Relaxed surfaces of Pd5Se (C2/m)

Miller indices refer to the conventional cell with roughly a = 9.3 Å, b = 4.4 Å, c = 5.5 Å, beta = 122.7°. A slab's termination, or an adsorbate's site, needn't be the most stable one. Unless it was free, the lattice is the bulk crystal's, which may come from another functional.

A (101) slab with CO added as an adsorbate (COPd60Se12), relaxed in r2SCAN with the first 36 atoms held:
74
Lattice="8.7707 0 0 0 12.9919 0 0 0 22.8033" pbc="T T F"
Se 6.577 1.965 5.133
Se 2.193 1.377 5.316
Pd 2.199 12.04 5.726
Pd 2.195 9.295 6.045
Pd 4.61 10.819 5.991
Pd 8.554 10.817 5.988
Pd 0.007 2.028 6.122
Pd 4.378 2.03 6.127
Pd 6.579 12.791 6.129
Pd 6.581 8.883 6.214
Se 4.401 6.707 6.465
Se 8.741 6.713 6.455
Pd 6.576 6.434 7.548
Pd 2.184 6.508 7.495
Pd 2.189 2.438 7.577
Pd 6.58 2.453 7.577
Pd 0.018 4.51 7.572
Pd 4.364 4.503 7.579
Pd 0.043 8.783 7.783
Pd 4.345 8.786 7.783
Pd 0.044 12.836 7.77
Pd 4.342 12.841 7.771
Pd 6.581 10.872 8.001
Pd 2.192 10.9 8.076
Pd 0 2.296 9.13
Pd 4.385 2.296 9.13
Pd 2.193 0.338 9.282
Pd 6.578 0.338 9.282
Pd 2.193 4.416 9.342
Pd 6.578 4.416 9.342
Se 0 10.912 9.342
Se 4.385 10.912 9.342
Pd 2.193 8.495 9.402
Pd 6.578 8.495 9.402
Pd 0 6.537 9.553
Pd 4.385 6.537 9.553
Pd 0.004 0.014 10.803
Pd 4.351 0.003 10.827
Se 6.627 6.383 10.791
Pd 6.556 11.034 10.839
Se 2.206 6.498 10.876
Pd 4.436 9.11 10.913
Pd 2.165 10.981 10.926
Pd 2.178 2.266 11.031
Pd 6.572 2.283 11.016
Pd 0.008 4.128 11.046
Pd 4.377 4.171 10.984
Pd 8.728 9.107 11.026
Pd 4.702 6.796 12.216
Pd 8.719 6.653 12.282
Pd 2.295 8.496 12.422
Pd 6.507 4.604 12.526
Pd 2.241 4.67 12.484
Pd 6.504 0.12 12.63
Pd 8.738 1.951 12.636
Pd 4.379 2.052 12.608
Pd 2.195 0.075 12.698
Pd 6.458 9.031 12.827
Pd 8.645 11.235 12.829
Pd 4.355 11.078 12.853
Se 2.075 10.633 13.67
Pd 0.096 8.687 14.015
Se 6.51 11.119 13.998
Pd 6.559 2.419 14.136
Pd 2.172 2.476 14.066
Pd 8.739 4.64 14.088
Pd 6.82 6.72 14.225
Pd 4.385 5.245 14.377
Pd 1.917 6.585 14.384
Pd 4.29 8.147 14.416
Se 4.357 2.9 14.991
Se 8.766 2.486 15.102
C 3.524 6.719 15.603
O 3.549 6.726 16.783

A (101) slab with CO added as an adsorbate (COPd60Se12), relaxed in r2SCAN with the first 36 atoms held:
74
Lattice="8.7707 0 0 0 12.9919 0 0 0 22.8033" pbc="T T F"
Se 6.577 1.965 5.133
Se 2.193 1.377 5.316
Pd 2.199 12.04 5.726
Pd 2.195 9.295 6.045
Pd 4.61 10.819 5.991
Pd 8.554 10.817 5.988
Pd 0.007 2.028 6.122
Pd 4.378 2.03 6.127
Pd 6.579 12.791 6.129
Pd 6.581 8.883 6.214
Se 4.401 6.707 6.465
Se 8.741 6.713 6.455
Pd 6.576 6.434 7.548
Pd 2.184 6.508 7.495
Pd 2.189 2.438 7.577
Pd 6.58 2.453 7.577
Pd 0.018 4.51 7.572
Pd 4.364 4.503 7.579
Pd 0.043 8.783 7.783
Pd 4.345 8.786 7.783
Pd 0.044 12.836 7.77
Pd 4.342 12.841 7.771
Pd 6.581 10.872 8.001
Pd 2.192 10.9 8.076
Pd 0 2.296 9.13
Pd 4.385 2.296 9.13
Pd 2.193 0.338 9.282
Pd 6.578 0.338 9.282
Pd 2.193 4.416 9.342
Pd 6.578 4.416 9.342
Se 0 10.912 9.342
Se 4.385 10.912 9.342
Pd 2.193 8.495 9.402
Pd 6.578 8.495 9.402
Pd 0 6.537 9.553
Pd 4.385 6.537 9.553
Pd 4.366 0.01 10.813
Se 6.559 6.413 10.823
Se 2.158 6.454 10.803
Pd 6.586 11.046 10.835
Pd 0.025 12.985 10.821
Pd 2.2 10.975 10.918
Pd 2.201 2.267 11.018
Pd 6.585 2.274 11.003
Pd 4.4 4.165 11.008
Pd 8.767 4.152 11.008
Pd 4.444 9.123 11.001
Pd 8.724 9.108 10.963
Pd 4.567 6.699 12.322
Pd 8.618 6.699 12.281
Pd 2.164 8.421 12.332
Pd 2.208 4.635 12.425
Pd 6.586 4.615 12.505
Pd 6.597 0.125 12.62
Pd -0.001 2.008 12.608
Pd 4.404 2.012 12.61
Pd 2.199 0.073 12.68
Pd 6.617 9.046 12.779
Pd 0.026 11.147 12.872
Pd 4.408 11.216 12.862
Se 2.238 10.43 13.729
Se 6.592 11.132 13.96
Pd 6.583 2.421 14.129
Pd 2.2 2.451 14.072
Pd 4.401 4.732 14.132
Pd 0.035 4.754 14.124
Pd 4.224 8.647 14.079
Pd 2.287 6.538 14.244
Pd 6.593 6.73 14.284
Pd 0.145 8.473 14.25
Se 0.022 2.584 15.074
Se 4.378 2.562 15.087
C 7.778 7.578 15.587
O 7.83 7.596 16.751
